Relaxed structures: BiRuF6

In BiRuF6, every Ru atom was replaced by Ti, Mn or Ir. Each began in the structure of BiRuF6, and the atoms and the lattice relaxed within its symmetry.

BiRuF6 (R-3), spin-polarized, relaxed in r2SCAN (VASP):
{"group": "R-3", "cell": {"a": 5.22, "c": 15.12}, "sites": [["Bi", "3a", 0, 0, 0], ["F", "18f", 0.0105, 0.3126, 0.4212], ["Ru", "3b", 0, 0, 0.5]]}

BiRuF6 (R-3), spin-polarized, relaxed in PBEsol (VASP):
{"group": "R-3", "cell": {"a": 5.286, "c": 14.957}, "sites": [["Bi", "3a", 0, 0, 0], ["F", "18f", 0.0022, 0.6986, 0.4212], ["Ru", "3b", 0, 0, 0.5]]}

BiTiF6 (R-3), spin-polarized, relaxed in r2SCAN (VASP):
{"group": "R-3", "cell": {"a": 5.343, "c": 15.016}, "sites": [["Bi", "3a", 0, 0, 0], ["F", "18f", 0.0094, 0.707, 0.5779], ["Ti", "3b", 0, 0, 0.5]]}

BiTiF6 (R-3), spin-polarized, relaxed in PBEsol (VASP):
{"group": "R-3", "cell": {"a": 5.565, "c": 14.744}, "sites": [["Bi", "3a", 0, 0, 0], ["F", "18f", 0.0298, 0.4021, 0.2446], ["Ti", "3b", 0, 0, 0.5]]}

BiMnF6 (R-3), spin-polarized, unstable to distortion according to a learned potential, relaxed in PBEsol (VASP) (doubtful: it relaxed to a cell whose proportions differ from the given one's by over 8%):
{"group": "R-3", "cell": {"a": 5.757, "c": 14.443}, "sites": [["Bi", "3a", 0, 0, 0], ["F", "18f", 0.0273, 0.5792, 0.2436], ["Mn", "3b", 0, 0, 0.5]]}

BiIrF6 (R-3), relaxed in PBEsol (VASP):
{"group": "R-3", "cell": {"a": 5.255, "c": 15.087}, "sites": [["Bi", "3a", 0, 0, 0], ["F", "18f", 0.0084, 0.6988, 0.4203], ["Ir", "3b", 0, 0, 0.5]]}

BiMnF6 (R-3), held on the lattice of BiRuF6, spin-polarized, relaxed in r2SCAN (VASP):
{"group": "R-3", "cell": {"a": 5.235, "c": 15.08}, "sites": [["Bi", "3a", 0, 0, 0], ["F", "18f", 0.0098, 0.708, 0.5763], ["Mn", "3b", 0, 0, 0.5]]}

BiMnF6 (R-3), held on the lattice of BiRuF6, spin-polarized, relaxed in PBEsol (VASP):
{"group": "R-3", "cell": {"a": 5.286, "c": 14.957}, "sites": [["Bi", "3a", 0, 0, 0], ["F", "18f", 0.0179, 0.3022, 0.5762], ["Mn", "3b", 0, 0, 0.5]]}
